Relaxed structures from a DFT study of one added water molecule (whole or as two hydroxyls) in amorphous In-Ga-Zn oxide (In:Ga:Zn = 5:1:3)

They can include metastable forms and reference structures, such as a clean host or a free molecule. Learned potentials proposed many of the starting structures, and made any amorphous part.

A periodic cell (Ga8H2In40O97Zn24), relaxed in r2SCAN:
171
Lattice="13.0195 0 0 0 13.0195 0 0 0 13.0195" pbc="T T T"
O 5.518 0.562 0.038
O 10.827 10.463 0.106
In 12.845 6.324 0.177
In 1.258 1.11 0.267
O 0.527 8.455 0.251
In 2.714 8.928 0.388
O 9.532 2.301 0.51
O 11.062 7.235 0.509
O 12.185 0.538 0.626
In 8.916 7.279 0.602
In 3.876 12.354 0.601
In 7.872 3.701 0.724
O 6.921 7.982 0.723
In 11.588 2.739 0.77
O 3.934 5.193 0.859
Ga 6.197 9.662 0.909
O 2.457 10.907 0.897
O 5.844 3.171 1.126
In 2.052 4.237 1.058
In 5.107 6.958 1.181
In 11.76 9.061 1.438
Zn 9.069 0.642 1.473
O 0.579 2.764 1.472
Zn 9.328 10.792 1.476
O 7.356 10.933 1.642
O 4.685 9.029 1.798
Zn 5.677 1.3 1.91
O 2.356 0.654 2.028
O 9.614 8.943 2.045
O 0.601 5.787 2.066
Zn 12.073 12.673 2.361
O 10.999 3.757 2.505
O 10.093 12.351 2.536
O 7.512 0.713 2.639
O 8.847 6.226 2.636
O 2.135 8.624 2.59
Zn 1.555 10.681 2.569
O 12.648 10.8 2.575
O 4.804 12.585 2.573
In 4.743 4.135 2.702
O 7.939 3.806 2.751
O 5.572 6.003 2.923
O 2.709 3.595 2.954
Ga 1.548 2.02 3.251
Zn 0.863 7.438 3.345
H 7.155 8.689 3.327
Ga 9.555 4.512 3.397
In 6.582 11.867 3.406
In 12.504 4.781 3.549
O 11.981 8.277 3.452
O 0.08 0.787 3.554
O 5.38 2.309 3.593
In 9.899 7.704 3.74
Zn 7.223 6.198 3.799
In 3.795 9.264 3.753
Zn 3.229 12.781 3.764
In 7.495 2.232 4.083
O 7.477 8.24 4.12
O 2.574 10.996 4.204
O 10.781 5.694 4.34
O 5.537 10.343 4.303
Zn 9.621 12.218 4.392
O 0.578 3.278 4.452
In 12.308 10.132 4.577
O 2.766 1.332 4.86
O 9.113 3.373 4.937
O 0.853 6.208 4.861
In 2.125 4.547 5.055
O 4.162 4.482 5.056
O 7.797 12.418 5.081
Ga 12.763 0.618 5.302
O 4.399 7.874 5.301
O 10.381 10.609 5.269
O 10.848 0.578 5.517
In 4.581 2.414 5.519
O 0.817 9.116 5.522
O 6.947 5.632 5.665
In 6.184 8.961 5.686
O 9.398 7.618 5.755
O 0.008 11.857 5.781
Zn 4.987 6.024 5.943
O 6.64 2.394 5.964
Zn 10.32 2.363 6.057
Zn 10.714 5.78 6.269
Zn 0.527 7.443 6.419
In 1.753 10.706 6.488
O 11.441 3.923 6.635
H 3.706 8.706 6.604
O 0.421 1.58 6.731
In 7.769 3.939 6.737
O 3.209 12.146 6.864
Ga 7.365 12.103 6.857
Zn 8.032 6.813 6.968
In 10.937 11.993 6.964
O 1.508 4.371 7.09
In 10.311 8.815 7.085
O 6.345 10.566 7.107
In 2.359 0.932 7.231
O 3.394 9.403 7.249
Ga 0.025 3.327 7.269
O 11.727 7.157 7.262
O 6.499 7.845 7.442
O 3.882 2.299 7.459
O 9.176 5.331 7.506
O 11.701 10.118 7.592
O 9.212 2.47 7.674
O 6.385 0.296 7.802
O 4.499 5.501 7.846
Zn 4.529 11.035 7.787
O 8.964 11.792 7.784
O 1.292 7.517 8.241
Zn 7.662 1.628 8.469
O 8.93 8.472 8.61
Zn 7.086 9.398 8.635
O 11.963 12.708 8.588
O 6.809 3.494 8.714
In 10.369 3.988 8.703
In 2.122 5.568 8.704
O 1.426 10.579 8.749
In 4.696 3.601 8.926
O 12.303 3.083 8.991
In 5.375 6.955 9.122
O 1.718 0.684 9.303
In 12.296 7.145 9.304
In 2.724 8.796 9.304
Zn 5.363 0.262 9.405
In 12.349 10.802 9.399
O 4.998 8.976 9.527
O 4.295 11.698 9.682
Ga 8.694 11.804 9.682
In 12.59 1.193 9.805
O 0.311 5.497 9.824
O 2.814 3.974 9.93
O 7.292 6.394 9.853
O 3.355 6.809 9.938
O 8.044 0.487 10.032
O 10.435 6.142 9.985
Ga 8.923 7.277 10.026
O 7.286 10.693 10.043
O 4.694 1.818 10.27
O 10.272 11.172 10.437
In 2.219 11.778 10.383
O 9.391 3.613 10.501
O 12.086 8.891 10.464
In 7.373 4.452 10.6
In 2.599 2.014 10.728
Zn 5.445 10.401 10.745
O 5.256 4.569 11.039
O 10.989 1.064 11.142
Zn 0.261 4.096 11.089
O 2.341 9.707 11.216
O 0.067 11.567 11.259
O 0.583 2.186 11.449
Zn 10.318 9.467 11.421
In 9.03 1.631 11.463
O 9.019 8.147 11.634
Zn 10.224 5.04 11.665
In 3.5 5.619 11.703
Zn 0.428 9.634 11.742
O 7.269 2.763 11.896
O 2.624 0.07 11.998
In 5.152 2.6 12.247
In 11.176 12.298 12.156
O 1.47 5.316 12.347
O 11.838 4.441 12.499
O 8.51 5.362 12.629
O 3.952 7.537 12.569
O 5.54 10.842 12.632
O 3.054 2.727 12.72
Zn 6.971 12.274 12.816
O 8.825 12.727 12.756

A periodic cell (Ga8H2In40O97Zn24), relaxed in HSE06:
171
Lattice="13.0195 0 0 0 13.0195 0 0 0 13.0195" pbc="T T T"
O 5.486 0.562 0.05
O 10.822 10.466 0.113
In 12.847 6.323 0.199
In 1.226 1.117 0.252
O 0.528 8.455 0.259
In 2.716 8.926 0.392
O 9.54 2.308 0.499
O 11.072 7.242 0.521
O 12.175 0.543 0.623
In 8.926 7.276 0.605
In 3.827 12.417 0.645
In 7.875 3.699 0.7
O 6.933 7.974 0.724
In 11.582 2.754 0.779
O 3.932 5.203 0.849
Ga 6.211 9.656 0.913
O 2.5 10.893 0.904
In 2.059 4.223 1.04
O 5.852 3.176 1.102
In 5.117 6.966 1.179
O 0.575 2.768 1.444
In 11.76 9.067 1.436
Zn 9.059 0.648 1.477
Zn 9.333 10.79 1.505
O 7.358 10.922 1.674
O 4.708 9.013 1.807
Zn 5.69 1.312 1.913
O 2.35 0.644 1.986
O 0.6 5.779 2.07
O 9.627 8.935 2.058
Zn 12.079 12.686 2.366
O 11.012 3.755 2.513
O 10.095 12.364 2.542
O 2.153 8.616 2.588
Zn 1.56 10.664 2.558
O 12.654 10.805 2.578
O 4.81 12.609 2.595
O 7.511 0.728 2.664
O 7.973 3.804 2.715
In 4.734 4.143 2.661
O 8.86 6.236 2.662
O 2.72 3.583 2.917
O 5.58 5.987 2.9
Ga 1.584 2.015 3.254
Zn 0.87 7.433 3.337
Ga 9.567 4.519 3.39
O 11.996 8.292 3.443
H 7.17 8.722 3.374
In 6.577 11.87 3.412
In 12.516 4.773 3.541
O 0.107 0.792 3.564
O 5.381 2.358 3.577
In 9.939 7.693 3.738
In 3.804 9.268 3.743
Zn 7.214 6.229 3.796
Zn 3.239 12.759 3.792
In 7.478 2.281 4.06
O 7.462 8.247 4.158
O 2.577 10.978 4.193
O 10.81 5.688 4.334
O 5.535 10.345 4.298
O 0.607 3.295 4.433
Zn 9.624 12.224 4.4
In 12.317 10.146 4.573
O 2.788 1.341 4.827
O 9.1 3.388 4.923
O 0.866 6.22 4.866
O 4.126 4.496 5.06
In 2.108 4.563 5.083
O 7.793 12.377 5.08
Ga 12.776 0.616 5.309
O 4.387 7.893 5.304
O 10.413 10.633 5.268
O 10.868 0.585 5.532
In 4.571 2.442 5.495
O 0.788 9.137 5.559
O 6.941 5.629 5.661
O 9.441 7.627 5.746
In 6.158 8.973 5.694
O 0.015 11.861 5.789
O 6.624 2.416 5.936
Zn 4.981 6.026 5.946
Zn 10.305 2.37 6.04
Zn 10.725 5.769 6.269
Zn 0.538 7.447 6.435
In 1.726 10.707 6.526
O 11.44 3.912 6.633
H 3.683 8.722 6.612
O 0.455 1.595 6.719
In 7.755 3.94 6.731
Zn 8.041 6.817 6.926
O 3.177 12.149 6.865
Ga 7.361 12.095 6.856
In 10.938 11.99 6.966
O 1.481 4.392 7.105
In 10.331 8.783 7.113
O 6.328 10.569 7.104
In 2.366 0.936 7.257
Ga 0.018 3.324 7.28
O 11.738 7.144 7.285
O 3.371 9.405 7.263
O 3.877 2.307 7.431
O 6.508 7.846 7.431
O 9.17 5.32 7.493
O 11.668 10.125 7.618
O 9.19 2.48 7.652
O 6.389 0.29 7.803
Zn 4.508 11.033 7.786
O 8.965 11.805 7.777
O 4.516 5.5 7.855
O 1.3 7.506 8.268
Zn 7.659 1.625 8.469
O 8.934 8.447 8.608
Zn 7.101 9.395 8.616
O 11.968 12.705 8.588
O 6.789 3.491 8.703
In 10.345 3.97 8.687
In 2.108 5.561 8.731
O 1.418 10.577 8.767
In 4.681 3.596 8.916
O 12.267 3.063 8.978
In 5.382 6.952 9.109
O 1.717 0.681 9.312
In 12.292 7.127 9.318
In 2.729 8.78 9.317
Zn 5.342 0.255 9.393
In 12.344 10.806 9.405
O 4.985 8.954 9.527
O 4.283 11.689 9.684
Ga 8.7 11.809 9.673
In 12.579 1.191 9.803
O 0.303 5.487 9.833
O 2.808 3.95 9.904
O 7.282 6.381 9.868
O 3.365 6.789 9.944
O 8.072 0.494 10.026
O 10.43 6.134 9.978
Ga 8.917 7.259 10.029
O 7.29 10.697 10.013
O 4.684 1.815 10.263
O 10.267 11.172 10.444
In 2.213 11.768 10.394
O 9.375 3.608 10.484
O 12.085 8.88 10.45
In 7.355 4.431 10.577
In 2.595 2.009 10.729
Zn 5.46 10.388 10.736
O 5.245 4.553 11.042
O 10.985 1.039 11.136
Zn 0.264 4.103 11.118
O 2.337 9.696 11.21
O 0.055 11.549 11.262
O 0.581 2.186 11.433
Zn 10.318 9.466 11.421
In 9.035 1.624 11.468
O 9.034 8.129 11.634
Zn 10.218 5.029 11.652
In 3.512 5.629 11.714
Zn 0.428 9.609 11.727
O 7.271 2.762 11.884
O 2.59 0.068 12.002
In 5.153 2.597 12.236
In 11.177 12.289 12.156
O 1.476 5.329 12.359
O 11.833 4.451 12.511
O 8.528 5.361 12.647
O 3.946 7.538 12.586
O 5.587 10.818 12.622
O 3.061 2.733 12.698
Zn 6.95 12.269 12.829
O 8.801 12.748 12.762

A periodic cell (Ga8H2In40O97Zn24), relaxed in r2SCAN:
171
Lattice="13.0195 0 0 0 13.0195 0 0 0 13.0195" pbc="T T T"
O 5.552 0.478 0.109
In 12.858 6.299 0.147
O 10.829 10.463 0.104
O 0.536 8.436 0.188
In 1.273 1.098 0.266
In 2.733 8.909 0.342
O 9.522 2.286 0.478
O 12.19 0.541 0.612
O 11.1 7.18 0.631
In 8.961 7.269 0.583
O 6.963 7.931 0.594
In 11.597 2.735 0.72
In 7.882 3.702 0.715
O 4.01 5.103 0.724
In 3.88 12.322 0.662
O 2.475 10.87 0.893
In 2.09 4.219 1.019
Ga 6.269 9.587 0.959
In 5.16 6.883 1.075
O 5.886 3.066 1.166
In 11.828 9.079 1.406
Zn 9.066 0.629 1.473
O 0.596 2.756 1.453
Zn 9.37 10.758 1.546
O 7.393 10.879 1.711
O 4.743 8.936 1.787
O 2.41 0.616 2.012
Zn 5.751 1.186 1.993
O 0.646 5.754 2.027
O 9.689 8.913 2.046
Zn 12.1 12.68 2.354
O 11.016 3.756 2.467
O 2.142 8.595 2.518
O 10.126 12.348 2.537
Zn 1.605 10.647 2.582
O 12.698 10.811 2.565
O 7.564 0.617 2.716
O 7.994 3.724 2.734
In 4.783 4.066 2.704
O 8.857 6.201 2.681
O 4.845 12.481 2.658
O 5.654 5.907 2.789
O 2.749 3.58 2.906
Ga 1.612 1.994 3.25
Zn 0.923 7.381 3.295
Ga 9.57 4.488 3.387
O 12.102 8.294 3.432
O 0.121 0.776 3.547
In 12.56 4.721 3.495
In 6.579 11.71 3.51
O 5.431 2.246 3.625
In 10.119 7.591 3.642
In 3.819 9.119 3.688
Zn 7.189 6.28 3.791
Zn 3.256 12.739 3.829
O 7.311 8.307 3.976
In 7.545 2.192 4.1
H 6.577 9.018 4.089
O 2.672 10.919 4.194
O 10.853 5.659 4.338
O 0.636 3.258 4.431
O 5.608 10.077 4.438
Zn 9.626 12.217 4.39
In 12.386 10.17 4.585
H 7.962 8.425 4.712
O 2.786 1.339 4.818
O 0.886 6.178 4.824
O 9.152 3.375 4.94
O 4.208 4.408 5.024
In 2.173 4.532 5.052
O 4.269 7.631 5.128
O 7.802 12.308 5.128
Ga 12.794 0.614 5.298
O 10.443 10.632 5.262
O 10.869 0.577 5.51
In 4.629 2.358 5.542
O 0.885 9.152 5.521
O 6.952 5.644 5.638
O 9.236 7.819 5.555
O 0.08 11.87 5.798
O 6.706 2.364 5.997
Zn 4.993 5.955 5.96
Zn 10.341 2.352 6.079
Zn 10.782 5.738 6.259
Zn 0.58 7.453 6.343
In 5.25 9.019 6.319
In 1.88 10.698 6.502
O 0.412 1.603 6.734
O 11.459 3.912 6.659
In 7.801 3.991 6.701
O 3.245 12.27 6.789
Zn 7.984 6.903 6.916
Ga 7.352 12.049 6.908
In 10.28 8.856 6.96
In 10.951 12.008 6.973
O 1.524 4.364 7.074
O 11.711 7.214 7.143
In 2.336 0.984 7.262
Ga 0.043 3.341 7.31
O 6.291 10.591 7.29
O 9.203 5.406 7.422
O 3.563 9.635 7.388
O 3.866 2.341 7.451
O 6.378 7.754 7.526
O 11.66 10.123 7.609
O 9.224 2.497 7.681
O 6.324 0.255 7.821
O 4.416 5.5 7.836
O 8.973 11.852 7.819
Zn 4.539 11.405 7.938
O 1.31 7.567 8.161
Zn 7.61 1.644 8.319
O 8.916 8.443 8.498
In 2.178 5.608 8.635
O 11.982 12.733 8.585
O 6.814 3.505 8.655
In 10.37 4.041 8.699
Zn 7.039 9.326 8.736
O 1.453 10.646 8.753
In 4.702 3.617 8.911
O 12.31 3.103 9.027
In 12.359 7.185 9.196
In 2.814 8.844 9.245
O 1.734 0.698 9.321
In 5.395 6.808 9.296
In 12.39 10.824 9.376
Zn 5.713 0.267 9.712
O 0.354 5.523 9.74
O 5.125 8.875 9.666
Ga 8.68 11.806 9.703
In 12.584 1.199 9.83
O 7.448 6.367 9.772
O 10.521 6.089 9.898
O 3.283 6.87 9.919
Ga 9.033 7.263 9.935
O 4.402 11.806 9.858
O 7.871 0.483 10.037
O 2.821 3.991 9.954
O 7.331 10.666 10.129
O 4.761 1.872 10.325
O 12.112 8.896 10.411
O 10.278 11.205 10.436
In 2.261 11.793 10.416
O 9.381 3.596 10.488
In 7.386 4.457 10.543
In 2.625 2.02 10.723
O 5.297 4.951 10.715
Zn 5.466 10.353 10.822
Zn 0.261 4.107 11
O 10.937 1.056 11.12
O 2.384 9.721 11.188
O 0.076 11.573 11.26
In 8.974 1.625 11.444
O 0.593 2.187 11.449
Zn 10.344 9.496 11.388
Zn 10.224 5.032 11.631
In 3.458 5.615 11.633
O 9.171 8.07 11.578
Zn 0.465 9.617 11.676
O 7.206 2.818 11.87
O 2.655 0.072 12.029
In 11.18 12.301 12.154
In 5.151 2.449 12.346
O 1.459 5.284 12.316
O 11.845 4.43 12.443
O 3.941 7.505 12.538
O 8.549 5.353 12.643
O 3.076 2.691 12.716
O 5.576 10.784 12.708
O 8.807 12.743 12.741
Zn 7.004 12.163 12.87

A periodic cell (Ga8H2In40O97Zn24), relaxed in HSE06:
171
Lattice="13.0195 0 0 0 13.0195 0 0 0 13.0195" pbc="T T T"
O 5.513 0.47 0.136
O 10.83 10.467 0.108
In 12.861 6.299 0.166
O 0.54 8.439 0.199
In 1.235 1.108 0.25
In 2.736 8.906 0.344
O 9.53 2.295 0.469
O 12.177 0.545 0.608
O 11.111 7.196 0.614
In 8.974 7.266 0.576
O 6.981 7.919 0.61
In 11.588 2.754 0.728
In 7.885 3.701 0.694
O 4.005 5.117 0.72
In 3.82 12.389 0.718
O 2.521 10.854 0.906
In 2.094 4.205 1.001
Ga 6.288 9.579 0.961
O 5.895 3.072 1.141
In 5.169 6.891 1.074
O 0.585 2.766 1.415
In 11.827 9.083 1.403
Zn 9.062 0.635 1.483
Zn 9.376 10.756 1.569
O 7.394 10.872 1.741
O 4.769 8.922 1.793
O 2.389 0.613 1.974
Zn 5.757 1.196 2.009
O 0.642 5.748 2.031
O 9.701 8.905 2.048
Zn 12.109 12.691 2.36
O 11.029 3.757 2.476
O 2.165 8.582 2.517
O 10.129 12.355 2.547
Zn 1.613 10.623 2.578
O 12.707 10.815 2.571
O 7.564 0.639 2.74
O 8.023 3.73 2.702
In 4.771 4.077 2.659
O 8.873 6.209 2.702
O 4.846 12.503 2.697
O 5.66 5.897 2.77
O 2.761 3.557 2.862
Ga 1.648 1.986 3.256
Zn 0.924 7.379 3.286
Ga 9.582 4.498 3.381
O 12.108 8.308 3.42
In 12.57 4.717 3.491
In 6.573 11.706 3.518
O 0.141 0.786 3.561
O 5.429 2.301 3.609
In 10.139 7.59 3.641
In 3.839 9.114 3.677
Zn 7.185 6.291 3.785
Zn 3.276 12.702 3.899
O 7.316 8.311 4.005
In 7.528 2.244 4.077
H 6.591 9.021 4.114
O 2.679 10.889 4.194
O 10.878 5.661 4.332
O 0.668 3.276 4.411
O 5.61 10.071 4.441
Zn 9.629 12.217 4.402
In 12.389 10.184 4.58
H 7.98 8.427 4.72
O 2.815 1.341 4.795
O 0.894 6.191 4.828
O 9.142 3.389 4.925
O 4.168 4.427 5.021
In 2.153 4.552 5.083
O 4.268 7.645 5.129
O 7.799 12.265 5.126
Ga 12.807 0.611 5.309
O 10.468 10.644 5.27
O 10.887 0.581 5.53
In 4.618 2.396 5.519
O 9.269 7.828 5.548
O 6.948 5.641 5.639
O 0.849 9.172 5.557
O 0.085 11.87 5.803
O 6.688 2.392 5.964
Zn 4.988 5.958 5.96
Zn 10.328 2.362 6.063
Zn 10.783 5.733 6.257
In 5.232 9.023 6.322
Zn 0.585 7.458 6.357
In 1.857 10.693 6.533
O 0.45 1.616 6.722
O 11.46 3.906 6.657
In 7.791 3.989 6.695
O 3.213 12.267 6.788
Zn 7.984 6.907 6.902
Ga 7.348 12.04 6.907
In 10.294 8.836 6.975
In 10.952 12.008 6.981
O 1.499 4.383 7.09
O 11.714 7.208 7.163
In 2.348 0.986 7.294
Ga 0.036 3.337 7.319
O 6.27 10.594 7.278
O 3.865 2.348 7.429
O 9.196 5.392 7.412
O 3.546 9.629 7.396
O 6.364 7.752 7.512
O 11.619 10.134 7.642
O 9.208 2.509 7.664
O 6.338 0.257 7.815
O 4.412 5.498 7.844
O 8.973 11.87 7.813
Zn 4.517 11.391 7.934
O 1.314 7.557 8.181
Zn 7.618 1.642 8.333
O 8.908 8.407 8.478
O 6.794 3.501 8.643
O 11.994 12.732 8.587
In 10.353 4.031 8.687
In 2.17 5.603 8.657
Zn 7.033 9.317 8.713
O 1.449 10.647 8.768
In 4.687 3.617 8.904
O 12.279 3.086 9.014
In 12.359 7.17 9.204
O 1.739 0.697 9.332
In 5.392 6.798 9.288
In 2.818 8.832 9.254
In 12.392 10.828 9.38
Zn 5.694 0.263 9.688
O 0.349 5.516 9.745
O 5.115 8.854 9.661
Ga 8.683 11.811 9.694
In 12.573 1.202 9.829
O 7.439 6.352 9.78
O 2.819 3.978 9.943
O 10.515 6.079 9.884
O 3.283 6.86 9.926
Ga 9.025 7.246 9.93
O 4.39 11.798 9.853
O 7.886 0.487 10.039
O 7.332 10.666 10.085
O 4.755 1.869 10.324
O 12.116 8.887 10.396
O 10.269 11.208 10.444
In 2.259 11.786 10.43
O 9.366 3.59 10.473
In 7.369 4.436 10.516
In 2.624 2.019 10.727
O 5.29 4.952 10.702
Zn 5.484 10.341 10.809
Zn 0.265 4.117 11.024
O 10.931 1.033 11.112
O 2.381 9.715 11.181
O 0.066 11.555 11.261
In 8.979 1.618 11.45
O 0.592 2.188 11.43
Zn 10.348 9.492 11.386
Zn 10.218 5.022 11.616
In 3.468 5.624 11.641
O 9.177 8.06 11.567
Zn 0.466 9.594 11.664
O 7.207 2.818 11.859
O 2.62 0.071 12.036
In 11.183 12.293 12.151
In 5.158 2.428 12.341
O 1.466 5.298 12.327
O 11.841 4.442 12.452
O 3.937 7.505 12.556
O 3.093 2.7 12.693
O 8.569 5.352 12.661
O 5.634 10.753 12.692
O 8.784 12.764 12.754
Zn 6.986 12.163 12.894
